Relaxed structures from a DFT study of the etch step (*N)2(*NH)Si(OH) + HF(g) → (*N)2(*NH)SiF + H2O(g) (HF replacing OH, with a neighbouring group of the surface as the proton's relay) on β-Si3N4(0001) with 6.0 OH and 6.0 NH per nm²

They can include metastable forms, forms that only their symmetry keeps from distorting, and reference structures, such as a clean host or a free molecule. Many lattices were held, and may come from another functional. Learned potentials proposed many of the starting structures, and made any amorphous part.

A slab (1 F, 37 H, 60 N, 9 O and 45 Si atoms), relaxed in r2SCAN+rVV10 with the first 60 atoms held:
152
Lattice="13.1581 0 0 -6.5791 11.3953 0 0 0 25" pbc="T T F"
H 10.907 0.976 6
H 6.859 1.361 6
H 1.971 1.461 6
H 4.328 4.775 6
H 0.28 5.159 6
H 8.55 5.26 6
H -2.251 8.573 6
H 6.859 8.958 6
H 1.971 9.058 6
H 4.546 1.866 6.36
H -0.657 2.727 6.36
H 9.269 3.005 6.359
H -2.033 5.664 6.36
H 5.922 6.525 6.36
H 2.689 6.803 6.359
H 4.546 9.463 6.36
H -0.657 10.323 6.36
H -3.89 10.602 6.359
N 8.772 0 7.197
Si 10.487 0.212 7.197
Si 7.731 1.379 7.197
Si 1.52 2.207 7.197
N -0.203 2.392 7.197
N 4.609 2.426 7.197
N 8.752 2.779 7.197
N 2.193 3.798 7.197
Si 3.908 4.011 7.197
Si 1.152 5.177 7.197
Si 8.099 6.006 7.197
N -1.97 6.225 7.197
N 6.376 6.191 7.197
N 2.173 6.577 7.197
N -4.386 7.597 7.197
Si -2.672 7.809 7.197
Si 7.731 8.975 7.197
Si 1.52 9.804 7.197
N -0.203 9.989 7.197
N 4.609 10.023 7.197
N -4.406 10.375 7.197
N 4.386 0 8.649
N 10.985 1.02 8.649
N 1.97 1.372 8.649
N 6.783 1.406 8.649
Si 5.059 1.591 8.649
Si -1.152 2.42 8.649
Si 9.251 3.586 8.649
N -2.193 3.799 8.649
N 4.406 4.818 8.649
N 0.203 5.205 8.649
N 8.549 5.171 8.649
Si -1.52 5.389 8.649
Si 5.427 6.218 8.649
Si 2.672 7.384 8.649
N 4.386 7.597 8.649
N -2.173 8.617 8.649
N 1.97 8.969 8.649
N 6.782 9.003 8.649
Si 5.059 9.188 8.649
Si -1.152 10.017 8.649
Si -3.908 11.183 8.649
Si 10.485 0.199 10.092
Si 7.742 1.387 10.092
N -0.221 2.389 10.091
N 4.618 2.411 10.095
N 8.764 2.788 10.095
N 2.193 3.787 10.123
Si 3.906 3.996 10.096
Si 1.165 5.176 10.1
Si 8.084 6.006 10.094
N -1.964 6.208 10.102
N 6.362 6.202 10.097
N 2.189 6.584 10.094
N -4.387 7.598 10.122
Si -2.665 7.793 10.093
Si 7.743 8.99 10.089
Si 1.504 9.804 10.095
N -0.223 9.989 10.1
N 4.613 10.008 10.096
N -4.384 10.388 10.109
N 2.189 11.39 10.108
Si 1.505 2.189 10.163
N 10.976 0.989 11.543
N 6.806 1.42 11.541
Si -1.16 2.388 11.545
N 4.416 4.803 11.538
N 8.526 5.167 11.541
N -2.182 8.603 11.549
N 1.944 8.971 11.543
N 6.792 9.027 11.54
Si -3.909 11.281 11.526
N 1.898 1.385 11.65
Si 5.09 1.606 11.559
Si 9.252 3.595 11.556
N 10.967 3.79 11.645
N 0.229 5.228 11.55
Si -1.486 5.369 11.557
Si 5.412 6.203 11.554
Si 2.665 7.398 11.555
Si 5.063 9.185 11.555
Si -1.165 10.009 11.558
N 4.39 0.01 11.66
N 4.387 7.599 11.655
N -0.209 2.392 12.946
N 6.428 6.23 12.946
Si 10.467 0.222 13.014
Si 7.733 1.355 13.01
N 4.619 2.469 12.965
N 8.761 2.731 12.966
Si 3.894 4.024 13.004
Si 1.163 5.161 13.027
Si 8.121 5.994 13.005
N -2.004 6.231 12.961
N 2.189 6.541 12.962
Si -2.673 7.793 13.001
Si 7.688 8.872 12.996
Si 1.533 9.808 13.01
N -0.175 10.01 12.97
N 4.573 10.036 12.976
N -4.369 10.288 12.991
N 2.213 3.818 13.147
N -4.376 7.583 13.133
N 2.19 11.387 13.13
Si 1.454 2.277 13.393
H -3.502 10.028 13.49
H 4.078 1.833 13.56
H 9.534 2.632 13.628
H -2.434 5.609 13.646
H 2.964 6.442 13.62
H 4.068 9.418 13.617
H -0.459 10.75 13.617
H -4.7 11.04 13.631
H -0.638 2.991 13.65
H 6.071 6.85 13.672
O 2.477 1.128 14.143
H 5.991 1.934 14.177
H 8.461 4.225 14.243
H -0.518 5.86 14.229
H 1.885 8.022 14.224
H -1.34 9.043 14.209
H 5.971 9.557 14.151
O 10.884 1.069 14.344
O 6.738 1.316 14.302
O 4.361 4.893 14.314
H 5.305 5.1 14.314
O 0.183 5.197 14.324
O 8.633 5.18 14.32
O -2.256 8.714 14.287
O 2.061 8.977 14.31
O 6.751 8.984 14.311
H 11.811 1.348 14.378
F 0.928 2.574 15.006
H 2.354 1.275 15.092

A slab (1 F, 37 H, 60 N, 9 O and 45 Si atoms), relaxed in r2SCAN+rVV10 with the first 60 atoms held:
152
Lattice="13.1581 0 0 -6.5791 11.3953 0 0 0 25" pbc="T T F"
H 10.907 0.976 6
H 6.859 1.361 6
H 1.971 1.461 6
H 4.328 4.775 6
H 0.28 5.159 6
H 8.55 5.26 6
H -2.251 8.573 6
H 6.859 8.958 6
H 1.971 9.058 6
H 4.546 1.866 6.36
H -0.657 2.727 6.36
H 9.269 3.005 6.359
H -2.033 5.664 6.36
H 5.922 6.525 6.36
H 2.689 6.803 6.359
H 4.546 9.463 6.36
H -0.657 10.323 6.36
H -3.89 10.602 6.359
N 8.772 0 7.197
Si 10.487 0.212 7.197
Si 7.731 1.379 7.197
Si 1.52 2.207 7.197
N -0.203 2.392 7.197
N 4.609 2.426 7.197
N 8.752 2.779 7.197
N 2.193 3.798 7.197
Si 3.908 4.011 7.197
Si 1.152 5.177 7.197
Si 8.099 6.006 7.197
N -1.97 6.225 7.197
N 6.376 6.191 7.197
N 2.173 6.577 7.197
N -4.386 7.597 7.197
Si -2.672 7.809 7.197
Si 7.731 8.975 7.197
Si 1.52 9.804 7.197
N -0.203 9.989 7.197
N 4.609 10.023 7.197
N -4.406 10.375 7.197
N 4.386 0 8.649
N 10.985 1.02 8.649
N 1.97 1.372 8.649
N 6.783 1.406 8.649
Si 5.059 1.591 8.649
Si -1.152 2.42 8.649
Si 9.251 3.586 8.649
N -2.193 3.799 8.649
N 4.406 4.818 8.649
N 0.203 5.205 8.649
N 8.549 5.171 8.649
Si -1.52 5.389 8.649
Si 5.427 6.218 8.649
Si 2.672 7.384 8.649
N 4.386 7.597 8.649
N -2.173 8.617 8.649
N 1.97 8.969 8.649
N 6.782 9.003 8.649
Si 5.059 9.188 8.649
Si -1.152 10.017 8.649
Si -3.908 11.183 8.649
N 8.772 0 10.117
Si 10.492 0.195 10.096
Si 7.739 1.391 10.099
Si 1.509 2.217 10.091
N -0.218 2.396 10.098
N 4.615 2.412 10.098
N 8.763 2.793 10.099
N 2.194 3.805 10.117
Si 3.916 3.998 10.098
Si 1.161 5.195 10.096
Si 8.083 6.009 10.097
N -1.966 6.208 10.095
N 6.357 6.191 10.1
N 2.187 6.593 10.101
N -4.384 7.597 10.118
Si -2.665 7.797 10.099
Si 7.738 8.985 10.099
Si 1.502 9.807 10.097
N -0.223 9.995 10.1
N 4.616 10.003 10.101
N -4.401 10.391 10.1
N 10.997 0.992 11.546
N 1.958 1.396 11.547
N 0.219 5.231 11.546
N 8.521 5.178 11.549
N 6.8 8.994 11.547
N 4.38 0.003 11.637
N 6.798 1.431 11.552
Si 5.076 1.584 11.56
Si -1.17 2.402 11.555
Si 9.243 3.609 11.559
N 10.965 3.796 11.65
N 4.419 4.787 11.555
Si -1.504 5.383 11.555
Si 5.416 6.202 11.566
Si 2.665 7.41 11.564
N -2.162 8.591 11.552
N 1.937 8.976 11.551
Si 5.086 9.18 11.564
Si -1.173 10.01 11.562
Si -3.922 11.201 11.566
N 4.385 7.594 11.663
N -4.446 10.355 12.942
Si 10.471 0.218 13.013
Si 7.736 1.367 13.017
Si 1.52 2.246 12.975
N -0.175 2.426 12.967
N 4.552 2.429 12.969
N 8.764 2.739 12.965
Si 3.891 4.01 13.018
Si 1.146 5.173 13.013
Si 8.118 6.022 13.018
N -2.028 6.23 12.953
N 6.412 6.216 12.974
N 2.177 6.542 12.972
Si -2.689 7.816 13.016
Si 7.737 8.975 13.021
Si 1.53 9.823 13.015
N -0.176 10.024 12.973
N 4.572 10.04 12.965
N 8.774 0.004 13.133
N 2.188 3.812 13.139
N -4.383 7.605 13.158
H 9.536 2.643 13.626
H -0.48 3.149 13.621
H -2.493 5.609 13.617
H 2.951 6.44 13.631
H 6.113 6.942 13.629
H 4.121 9.419 13.638
H -0.502 10.723 13.647
H 4.179 1.775 13.661
H -3.971 10.664 13.793
H -1.191 8.906 14.129
H 8.451 4.236 14.238
H 5.264 5.199 14.238
H -0.575 5.759 14.235
H 1.868 8.04 14.241
O 10.926 1.089 14.317
O 6.79 1.329 14.34
F 1.968 1.428 14.267
H 11.848 1.387 14.251
H 6.039 1.939 14.301
O 4.35 4.876 14.324
O 0.161 5.127 14.314
O 8.643 5.186 14.319
O -2.101 8.597 14.332
O 6.762 8.912 14.332
O 2.05 8.992 14.321
H 6.057 9.577 14.289
H -2.434 10.205 15.116
O -2.515 11.176 15.076
H 3.794 0.065 15.954

A slab (1 F, 37 H, 60 N, 9 O and 45 Si atoms), relaxed in r2SCAN+rVV10 with the first 60 atoms held:
152
Lattice="13.1581 0 0 -6.5791 11.3953 0 0 0 25" pbc="T T F"
H 10.907 0.976 6
H 6.859 1.361 6
H 1.971 1.461 6
H 4.328 4.775 6
H 0.28 5.159 6
H 8.55 5.26 6
H -2.251 8.573 6
H 6.859 8.958 6
H 1.971 9.058 6
H 4.546 1.866 6.36
H -0.657 2.727 6.36
H 9.269 3.005 6.359
H -2.033 5.664 6.36
H 5.922 6.525 6.36
H 2.689 6.803 6.359
H 4.546 9.463 6.36
H -0.657 10.323 6.36
H -3.89 10.602 6.359
N 8.772 0 7.197
Si 10.487 0.212 7.197
Si 7.731 1.379 7.197
Si 1.52 2.207 7.197
N -0.203 2.392 7.197
N 4.609 2.426 7.197
N 8.752 2.779 7.197
N 2.193 3.798 7.197
Si 3.908 4.011 7.197
Si 1.152 5.177 7.197
Si 8.099 6.006 7.197
N -1.97 6.225 7.197
N 6.376 6.191 7.197
N 2.173 6.577 7.197
N -4.386 7.597 7.197
Si -2.672 7.809 7.197
Si 7.731 8.975 7.197
Si 1.52 9.804 7.197
N -0.203 9.989 7.197
N 4.609 10.023 7.197
N -4.406 10.375 7.197
N 4.386 0 8.649
N 10.985 1.02 8.649
N 1.97 1.372 8.649
N 6.783 1.406 8.649
Si 5.059 1.591 8.649
Si -1.152 2.42 8.649
Si 9.251 3.586 8.649
N -2.193 3.799 8.649
N 4.406 4.818 8.649
N 0.203 5.205 8.649
N 8.549 5.171 8.649
Si -1.52 5.389 8.649
Si 5.427 6.218 8.649
Si 2.672 7.384 8.649
N 4.386 7.597 8.649
N -2.173 8.617 8.649
N 1.97 8.969 8.649
N 6.782 9.003 8.649
Si 5.059 9.188 8.649
Si -1.152 10.017 8.649
Si -3.908 11.183 8.649
Si 10.492 0.2 10.096
Si 7.741 1.386 10.099
Si 1.503 2.208 10.1
N -0.222 2.402 10.099
N 4.617 2.411 10.098
N 8.762 2.792 10.102
N 2.193 3.798 10.124
Si 3.913 3.995 10.094
Si 1.159 5.188 10.099
Si 8.086 6.007 10.098
N -1.968 6.204 10.1
N 6.359 6.2 10.098
N 2.186 6.588 10.099
N -4.386 7.596 10.118
Si -2.665 7.794 10.097
Si 7.742 8.989 10.096
Si 1.504 9.807 10.096
N -0.221 9.99 10.098
N 4.616 10.008 10.098
N -4.394 10.39 10.1
N 2.195 11.393 10.11
N 10.998 0.997 11.544
N 6.802 1.409 11.548
N 4.409 4.808 11.541
N -2.163 8.587 11.548
N 1.94 8.972 11.545
N 6.799 9.023 11.547
N 1.941 1.376 11.551
Si 5.084 1.581 11.56
Si -1.164 2.407 11.565
Si 9.232 3.599 11.574
N 0.217 5.226 11.551
N 8.509 5.172 11.554
Si -1.506 5.382 11.565
Si 5.409 6.216 11.55
Si 2.662 7.406 11.56
Si 5.079 9.192 11.562
Si -1.164 9.999 11.563
Si -3.911 11.205 11.565
N 10.956 3.796 11.67
N 4.383 7.605 11.659
N -2.191 11.39 11.653
N 4.561 2.453 12.927
Si 10.467 0.226 13.008
Si 7.716 1.352 13.028
Si 1.547 2.216 13.024
N -0.159 2.425 12.965
N 8.729 2.738 12.984
Si 3.888 4.005 12.986
Si 1.148 5.16 13.019
Si 8.105 6.015 13.019
N -2.019 6.24 12.97
N 6.389 6.227 12.981
N 2.179 6.531 12.964
Si -2.696 7.817 13.013
Si 7.732 8.963 13.012
Si 1.536 9.817 13.01
N -0.169 10.009 12.97
N 4.574 10.047 12.969
N -4.401 10.333 12.969
N 8.762 7.595 13.132
N 2.196 11.392 13.109
N 2.196 3.807 13.159
H -0.471 3.127 13.637
H -2.483 5.619 13.635
H 2.931 6.476 13.649
H 6.129 7.003 13.596
H 4.102 9.427 13.63
H -3.635 10.248 13.639
H -0.475 10.72 13.639
H 4.337 1.856 13.718
H 9.496 2.652 13.654
H 5.307 5.307 14.01
H -0.561 5.764 14.248
H 6.018 9.553 14.241
H 1.857 0.449 14.285
O 10.913 1.099 14.313
O 6.759 1.217 14.329
O 2.051 1.398 14.339
H 11.835 1.4 14.258
H 8.401 4.26 14.309
O 4.468 4.849 14.293
O 0.171 5.129 14.324
O 8.625 5.204 14.333
H 1.841 8.055 14.281
O -2.246 8.687 14.318
O 6.744 8.909 14.311
H -1.328 8.999 14.25
O 2.07 8.997 14.317
H 6.368 1.989 14.781
H 5.155 3.858 15.305
F 5.707 3.215 15.77

A slab (1 F, 37 H, 60 N, 9 O and 45 Si atoms), relaxed in r2SCAN+rVV10 with the first 60 atoms held:
152
Lattice="13.1581 0 0 -6.5791 11.3953 0 0 0 25" pbc="T T F"
H 10.907 0.976 6
H 6.859 1.361 6
H 1.971 1.461 6
H 4.328 4.775 6
H 0.28 5.159 6
H 8.55 5.26 6
H -2.251 8.573 6
H 6.859 8.958 6
H 1.971 9.058 6
H 4.546 1.866 6.36
H -0.657 2.727 6.36
H 9.269 3.005 6.359
H -2.033 5.664 6.36
H 5.922 6.525 6.36
H 2.689 6.803 6.359
H 4.546 9.463 6.36
H -0.657 10.323 6.36
H -3.89 10.602 6.359
N 8.772 0 7.197
Si 10.487 0.212 7.197
Si 7.731 1.379 7.197
Si 1.52 2.207 7.197
N -0.203 2.392 7.197
N 4.609 2.426 7.197
N 8.752 2.779 7.197
N 2.193 3.798 7.197
Si 3.908 4.011 7.197
Si 1.152 5.177 7.197
Si 8.099 6.006 7.197
N -1.97 6.225 7.197
N 6.376 6.191 7.197
N 2.173 6.577 7.197
N -4.386 7.597 7.197
Si -2.672 7.809 7.197
Si 7.731 8.975 7.197
Si 1.52 9.804 7.197
N -0.203 9.989 7.197
N 4.609 10.023 7.197
N -4.406 10.375 7.197
N 4.386 0 8.649
N 10.985 1.02 8.649
N 1.97 1.372 8.649
N 6.783 1.406 8.649
Si 5.059 1.591 8.649
Si -1.152 2.42 8.649
Si 9.251 3.586 8.649
N -2.193 3.799 8.649
N 4.406 4.818 8.649
N 0.203 5.205 8.649
N 8.549 5.171 8.649
Si -1.52 5.389 8.649
Si 5.427 6.218 8.649
Si 2.672 7.384 8.649
N 4.386 7.597 8.649
N -2.173 8.617 8.649
N 1.97 8.969 8.649
N 6.782 9.003 8.649
Si 5.059 9.188 8.649
Si -1.152 10.017 8.649
Si -3.908 11.183 8.649
N 8.772 0.002 10.123
Si 10.493 0.199 10.099
Si 7.74 1.392 10.097
Si 1.506 2.209 10.098
N -0.22 2.395 10.1
N 4.614 2.406 10.101
N 8.767 2.79 10.097
N 2.194 3.798 10.117
Si 3.914 3.996 10.098
Si 1.163 5.19 10.097
Si 8.083 6.008 10.095
N -1.964 6.209 10.1
N 6.357 6.193 10.099
N 2.188 6.59 10.1
N 8.769 7.596 10.111
Si -2.67 7.796 10.098
Si 7.739 8.987 10.096
Si 1.507 9.806 10.098
N -0.22 9.991 10.099
N 4.614 10.006 10.099
N -4.394 10.388 10.099
N 1.948 1.376 11.548
N 4.421 4.787 11.55
N 0.224 5.227 11.547
N 8.524 5.172 11.543
N -2.178 8.594 11.55
N 1.964 8.981 11.544
N 6.797 9.025 11.545
N 10.994 0.995 11.551
N 6.799 1.433 11.553
Si 5.075 1.578 11.562
Si -1.163 2.405 11.564
Si 9.253 3.608 11.555
Si -1.495 5.392 11.564
Si 5.416 6.2 11.564
Si 2.669 7.405 11.563
Si 5.078 9.184 11.563
Si -1.164 9.992 11.562
Si -3.915 11.197 11.565
N -2.186 3.803 11.659
N 4.39 7.594 11.663
N -2.194 11.389 11.658
N -0.156 9.98 12.938
Si 10.47 0.223 13.02
Si 7.746 1.366 13.004
Si 1.537 2.215 13.014
N -0.165 2.416 12.97
N 4.579 2.436 12.983
N 8.776 2.731 12.956
Si 3.894 4.019 13.017
Si 1.158 5.156 13.012
Si 8.117 6.011 13.01
N 6.412 6.204 12.971
N -1.998 6.251 12.975
N 2.18 6.532 12.966
Si -2.692 7.821 13.019
Si 7.73 8.952 13.011
Si 1.534 9.809 13.014
N 4.566 10.043 12.968
N -4.409 10.331 12.97
N 2.198 3.795 13.133
N 8.767 7.591 13.116
N 8.767 0.002 13.162
H 4.078 1.816 13.626
H 9.545 2.644 13.622
H -0.468 3.13 13.634
H -2.467 5.63 13.637
H 2.946 6.449 13.637
H 6.114 6.925 13.632
H 4.105 9.422 13.635
H -3.645 10.246 13.645
H -0.573 10.438 13.748
H 5.987 2.063 14.09
H 5.267 5.204 14.243
H -0.548 5.749 14.248
H 1.884 0.446 14.271
O 10.925 1.094 14.323
O 2.074 1.397 14.32
H 11.845 1.398 14.258
O 6.752 1.479 14.318
H 8.458 4.236 14.251
O 4.351 4.886 14.32
O 0.179 5.107 14.317
O 8.654 5.186 14.312
H 1.861 8.045 14.273
O 6.747 8.897 14.314
O 2.068 8.992 14.323
H 6.027 9.547 14.257
O -2.342 8.677 14.358
H -1.439 8.924 14.577
H 6.137 0.358 15.196
F -0.946 10.99 15.504

A slab (1 F, 37 H, 60 N, 9 O and 45 Si atoms), relaxed in r2SCAN+rVV10 with the first 60 atoms held:
152
Lattice="13.1581 0 0 -6.5791 11.3953 0 0 0 25" pbc="T T F"
H 10.907 0.976 6
H 6.859 1.361 6
H 1.971 1.461 6
H 4.328 4.775 6
H 0.28 5.159 6
H 8.55 5.26 6
H -2.251 8.573 6
H 6.859 8.958 6
H 1.971 9.058 6
H 4.546 1.866 6.36
H -0.657 2.727 6.36
H 9.269 3.005 6.359
H -2.033 5.664 6.36
H 5.922 6.525 6.36
H 2.689 6.803 6.359
H 4.546 9.463 6.36
H -0.657 10.323 6.36
H -3.89 10.602 6.359
N 8.772 0 7.197
Si 10.487 0.212 7.197
Si 7.731 1.379 7.197
Si 1.52 2.207 7.197
N -0.203 2.392 7.197
N 4.609 2.426 7.197
N 8.752 2.779 7.197
N 2.193 3.798 7.197
Si 3.908 4.011 7.197
Si 1.152 5.177 7.197
Si 8.099 6.006 7.197
N -1.97 6.225 7.197
N 6.376 6.191 7.197
N 2.173 6.577 7.197
N -4.386 7.597 7.197
Si -2.672 7.809 7.197
Si 7.731 8.975 7.197
Si 1.52 9.804 7.197
N -0.203 9.989 7.197
N 4.609 10.023 7.197
N -4.406 10.375 7.197
N 4.386 0 8.649
N 10.985 1.02 8.649
N 1.97 1.372 8.649
N 6.783 1.406 8.649
Si 5.059 1.591 8.649
Si -1.152 2.42 8.649
Si 9.251 3.586 8.649
N -2.193 3.799 8.649
N 4.406 4.818 8.649
N 0.203 5.205 8.649
N 8.549 5.171 8.649
Si -1.52 5.389 8.649
Si 5.427 6.218 8.649
Si 2.672 7.384 8.649
N 4.386 7.597 8.649
N -2.173 8.617 8.649
N 1.97 8.969 8.649
N 6.782 9.003 8.649
Si 5.059 9.188 8.649
Si -1.152 10.017 8.649
Si -3.908 11.183 8.649
Si 10.495 0.195 10.097
Si 7.744 1.385 10.096
Si 1.5 2.205 10.1
N -0.224 2.399 10.101
N 4.619 2.414 10.1
N 8.759 2.793 10.1
N 2.19 3.796 10.126
Si 3.909 3.997 10.093
Si 1.158 5.188 10.096
Si 8.09 6.011 10.099
N -1.966 6.208 10.098
N 6.359 6.186 10.102
N 2.187 6.585 10.096
N -4.385 7.602 10.111
Si -2.666 7.797 10.097
Si 7.741 8.991 10.098
Si 1.505 9.807 10.095
N -0.22 9.993 10.097
N 4.614 10.002 10.1
N -4.393 10.392 10.101
N 2.198 11.392 10.11
N 10.999 0.99 11.547
N 6.803 1.391 11.542
N 0.212 5.227 11.546
N 8.547 5.192 11.546
N -2.156 8.59 11.546
N 1.94 8.967 11.543
N 6.8 9.025 11.547
N 1.939 1.375 11.553
Si 5.092 1.583 11.558
Si -1.173 2.404 11.564
Si 9.23 3.605 11.57
N 4.387 4.811 11.552
Si -1.514 5.381 11.562
Si 5.424 6.202 11.57
Si 2.669 7.405 11.551
Si 5.081 9.184 11.566
Si -1.163 10.004 11.56
Si -3.913 11.201 11.567
N 4.387 0.001 11.659
N 10.957 3.795 11.663
N 4.388 7.594 11.666
N 4.581 2.465 12.934
N 8.717 2.731 12.947
Si 10.468 0.225 13.015
Si 7.731 1.349 13.014
Si 1.528 2.205 13.022
N -0.171 2.42 12.966
Si 3.868 3.994 12.97
Si 1.138 5.16 13.006
Si 8.119 6.016 13.017
N -2.012 6.239 12.973
N 6.422 6.169 12.957
N 2.176 6.527 12.954
Si -2.688 7.819 13.011
Si 7.728 8.952 13.017
Si 1.537 9.811 13.008
N -0.167 10.016 12.969
N 4.571 10.042 12.968
N -4.403 10.333 12.972
N -4.382 7.603 13.117
N 2.197 11.382 13.118
N 2.177 3.798 13.159
H -0.49 3.115 13.642
H -2.476 5.617 13.637
H 2.94 6.494 13.625
H 4.113 9.421 13.635
H -3.629 10.233 13.632
H -0.476 10.725 13.636
H 4.355 1.856 13.716
H 9.359 2.831 13.729
H 6.029 6.689 13.738
H -0.56 5.768 14.244
H 1.819 8.034 14.247
H -1.311 9.004 14.23
H 6.028 9.561 14.245
H 1.874 0.437 14.259
O 10.923 1.073 14.332
O 6.771 1.258 14.331
O 2.04 1.392 14.339
H 11.843 1.372 14.272
O 0.181 5.142 14.329
O 8.677 5.238 14.339
O -2.227 8.687 14.316
O 6.757 8.923 14.326
O 2.051 8.974 14.316
O 4.355 4.814 14.367
H 6.501 2.111 14.706
H 8.082 4.564 14.699
H 5.679 4.282 14.915
H 3.699 4.687 15.067
F 6.448 3.823 15.303

A slab (1 F, 37 H, 60 N, 9 O and 45 Si atoms), relaxed in r2SCAN+rVV10 with the first 60 atoms held:
152
Lattice="13.1581 0 0 -6.5791 11.3953 0 0 0 25" pbc="T T F"
H 10.907 0.976 6
H 6.859 1.361 6
H 1.971 1.461 6
H 4.328 4.775 6
H 0.28 5.159 6
H 8.55 5.26 6
H -2.251 8.573 6
H 6.859 8.958 6
H 1.971 9.058 6
H 4.546 1.866 6.36
H -0.657 2.727 6.36
H 9.269 3.005 6.359
H -2.033 5.664 6.36
H 5.922 6.525 6.36
H 2.689 6.803 6.359
H 4.546 9.463 6.36
H -0.657 10.323 6.36
H -3.89 10.602 6.359
N 8.772 0 7.197
Si 10.487 0.212 7.197
Si 7.731 1.379 7.197
Si 1.52 2.207 7.197
N -0.203 2.392 7.197
N 4.609 2.426 7.197
N 8.752 2.779 7.197
N 2.193 3.798 7.197
Si 3.908 4.011 7.197
Si 1.152 5.177 7.197
Si 8.099 6.006 7.197
N -1.97 6.225 7.197
N 6.376 6.191 7.197
N 2.173 6.577 7.197
N -4.386 7.597 7.197
Si -2.672 7.809 7.197
Si 7.731 8.975 7.197
Si 1.52 9.804 7.197
N -0.203 9.989 7.197
N 4.609 10.023 7.197
N -4.406 10.375 7.197
N 4.386 0 8.649
N 10.985 1.02 8.649
N 1.97 1.372 8.649
N 6.783 1.406 8.649
Si 5.059 1.591 8.649
Si -1.152 2.42 8.649
Si 9.251 3.586 8.649
N -2.193 3.799 8.649
N 4.406 4.818 8.649
N 0.203 5.205 8.649
N 8.549 5.171 8.649
Si -1.52 5.389 8.649
Si 5.427 6.218 8.649
Si 2.672 7.384 8.649
N 4.386 7.597 8.649
N -2.173 8.617 8.649
N 1.97 8.969 8.649
N 6.782 9.003 8.649
Si 5.059 9.188 8.649
Si -1.152 10.017 8.649
Si -3.908 11.183 8.649
Si 10.486 0.198 10.096
Si 7.741 1.389 10.095
Si 1.507 2.213 10.093
N -0.219 2.389 10.1
N 4.61 2.411 10.096
N 8.764 2.791 10.097
N 2.192 3.803 10.126
Si 3.913 4 10.096
Si 1.16 5.196 10.1
Si 8.085 6.008 10.096
N -1.962 6.205 10.101
N 6.359 6.195 10.098
N 2.19 6.59 10.101
N -4.382 7.595 10.111
Si -2.663 7.794 10.098
Si 7.74 8.981 10.098
Si 1.501 9.805 10.098
N -0.224 9.997 10.1
N 4.619 10.01 10.1
N -4.401 10.393 10.102
N 2.188 11.393 10.11
N 10.963 1.008 11.542
N 6.796 1.433 11.542
N 4.42 4.799 11.546
N 8.517 5.17 11.546
N -2.162 8.592 11.547
N 1.938 8.971 11.547
N 6.802 8.996 11.545
N 1.973 1.392 11.551
Si 5.079 1.583 11.551
Si -1.176 2.396 11.558
Si 9.244 3.603 11.561
N 0.222 5.23 11.553
Si -1.501 5.385 11.567
Si 5.418 6.216 11.561
Si 2.67 7.411 11.563
Si 5.087 9.196 11.57
Si -1.166 10 11.567
Si -3.918 11.194 11.57
N 4.383 0 11.667
N -2.193 3.798 11.66
N 4.389 7.605 11.662
N -0.156 2.399 12.934
N 4.586 10.076 12.947
Si 10.462 0.226 13.014
Si 7.729 1.359 13.007
Si 1.525 2.25 12.968
N 4.566 2.45 12.954
N 8.756 2.735 12.969
Si 3.9 4.031 13.006
Si 1.146 5.171 13.021
Si 8.116 6.016 13.011
N -2.009 6.244 12.971
N 6.409 6.218 12.974
N 2.184 6.534 12.966
Si -2.691 7.824 13.016
Si 7.729 8.954 13.016
Si 1.541 9.814 13.015
N -0.166 10.013 12.967
N -4.448 10.347 12.957
N 8.76 0.003 13.116
N -4.384 7.591 13.113
N 2.201 3.812 13.158
H 4.157 1.805 13.626
H 9.522 2.651 13.638
H -2.479 5.624 13.634
H 2.945 6.462 13.642
H 6.102 6.93 13.638
H -0.476 10.718 13.638
H -0.569 2.899 13.716
H 4.354 9.472 13.73
H -3.801 10.427 13.738
H 6.051 2.004 14.248
H 8.45 4.235 14.238
H 5.275 5.198 14.245
O 10.864 1.101 14.332
O 6.747 1.331 14.315
O 4.363 4.867 14.33
O 0.188 5.136 14.34
O 8.639 5.186 14.316
H -0.555 5.759 14.264
H 1.85 8.048 14.269
O -2.238 8.68 14.328
O 6.78 8.86 14.339
H -1.318 8.984 14.264
O 2.048 8.996 14.332
O 1.994 1.419 14.365
H 11.738 0.907 14.707
H 6.498 9.714 14.701
H 0.876 0.536 14.91
H 2.203 2.053 15.065
F 0.095 0.098 15.301
